Relaxed crystal structures

Hf3Sb (I-4), relaxed in r2SCAN+rVV10:
{"group": "I-4", "cell": {"a": 11.165, "c": 5.641}, "sites": [["Hf", "8g", 0.0239, 0.1451, 0.2246], ["Hf", "8g", 0.0819, 0.6059, 0.045], ["Hf", "8g", 0.1857, 0.7152, 0.4882], ["Sb", "8g", 0.0337, 0.2095, 0.7229]]}

Nb5Be2Sb (I4/mcm), relaxed in r2SCAN+rVV10:
{"group": "I4/mcm", "cell": {"a": 6.55, "c": 12.055}, "sites": [["Nb", "4c", 0, 0, 0], ["Nb", "16l", 0.1673, 0.6673, 0.1351], ["Be", "8h", 0.3786, 0.8786, 0], ["Sb", "4a", 0, 0, 0.25]]}

NdCuSb2 (P4/nmm), no spin, relaxed in r2SCAN+rVV10:
{"group": "P4/nmm", "origin": 2, "cell": {"a": 4.303, "c": 10.252}, "sites": [["Nd", "2c", 0.25, 0.25, 0.2508], ["Cu", "2a", 0.75, 0.25, 0], ["Sb", "2b", 0.75, 0.25, 0.5], ["Sb", "2c", 0.25, 0.25, 0.8499]]}

Tm5IrSb2 (Pbam), relaxed in r2SCAN+rVV10:
{"group": "Pbam", "cell": {"a": 7.734, "b": 11.998, "c": 4.388}, "sites": [["Tm", "2a", 0, 0, 0], ["Tm", "4g", 0.15, 0.2998, 0], ["Tm", "4h", 0.181, 0.5666, 0.5], ["Ir", "2c", 0, 0.5, 0], ["Sb", "4h", 0.0628, 0.8269, 0.5]]}

Zr3Sb (I-4), relaxed in r2SCAN+rVV10:
{"group": "I-4", "cell": {"a": 11.369, "c": 5.69}, "sites": [["Zr", "8g", 0.0256, 0.1421, 0.2245], ["Zr", "8g", 0.0802, 0.6063, 0.0382], ["Zr", "8g", 0.1838, 0.7159, 0.4877], ["Sb", "8g", 0.036, 0.2101, 0.7217]]}

Pr5CoSb2 (Pnma), relaxed in r2SCAN+rVV10:
{"group": "Pnma", "cell": {"a": 12.655, "b": 9.113, "c": 8.19}, "sites": [["Pr", "4c", 0.0027, 0.25, 0.0508], ["Pr", "4c", 0.1973, 0.25, 0.6247], ["Pr", "4c", 0.2941, 0.25, 0.1534], ["Pr", "8d", 0.0643, 0.5421, 0.3167], ["Co", "4c", 0.0126, 0.25, 0.4232], ["Sb", "8d", 0.1735, 0.007, 0.9259]]}

Ti5SiSb2 (I4/mcm), relaxed in r2SCAN+rVV10:
{"group": "I4/mcm", "cell": {"a": 10.38, "c": 5.084}, "sites": [["Ti", "4b", 0, 0.5, 0.25], ["Ti", "16k", 0.0731, 0.2092, 0], ["Si", "4a", 0, 0, 0.25], ["Sb", "8h", 0.164, 0.664, 0]]}

Zr5SiSb2 (I4/mcm), relaxed in r2SCAN+rVV10:
{"group": "I4/mcm", "cell": {"a": 11.053, "c": 5.449}, "sites": [["Zr", "4b", 0, 0.5, 0.25], ["Zr", "16k", 0.0746, 0.2082, 0], ["Si", "4a", 0, 0, 0.25], ["Sb", "8h", 0.164, 0.664, 0]]}

SrSn3Sb4 (Pnma), relaxed in r2SCAN+rVV10:
{"group": "Pnma", "cell": {"a": 10.132, "b": 4.374, "c": 23.186}, "sites": [["Sr", "4c", 0.0601, 0.25, 0.1308], ["Sn", "4c", 0.2757, 0.25, 0.2501], ["Sn", "4c", 0.3501, 0.25, 0.0117], ["Sn", "4c", 0.46, 0.25, 0.8494], ["Sb", "4c", 0.0366, 0.25, 0.7675], ["Sb", "4c", 0.0712, 0.25, 0.9716], ["Sb", "4c", 0.203, 0.25, 0.5928], ["Sb", "4c", 0.2086, 0.25, 0.3735]]}
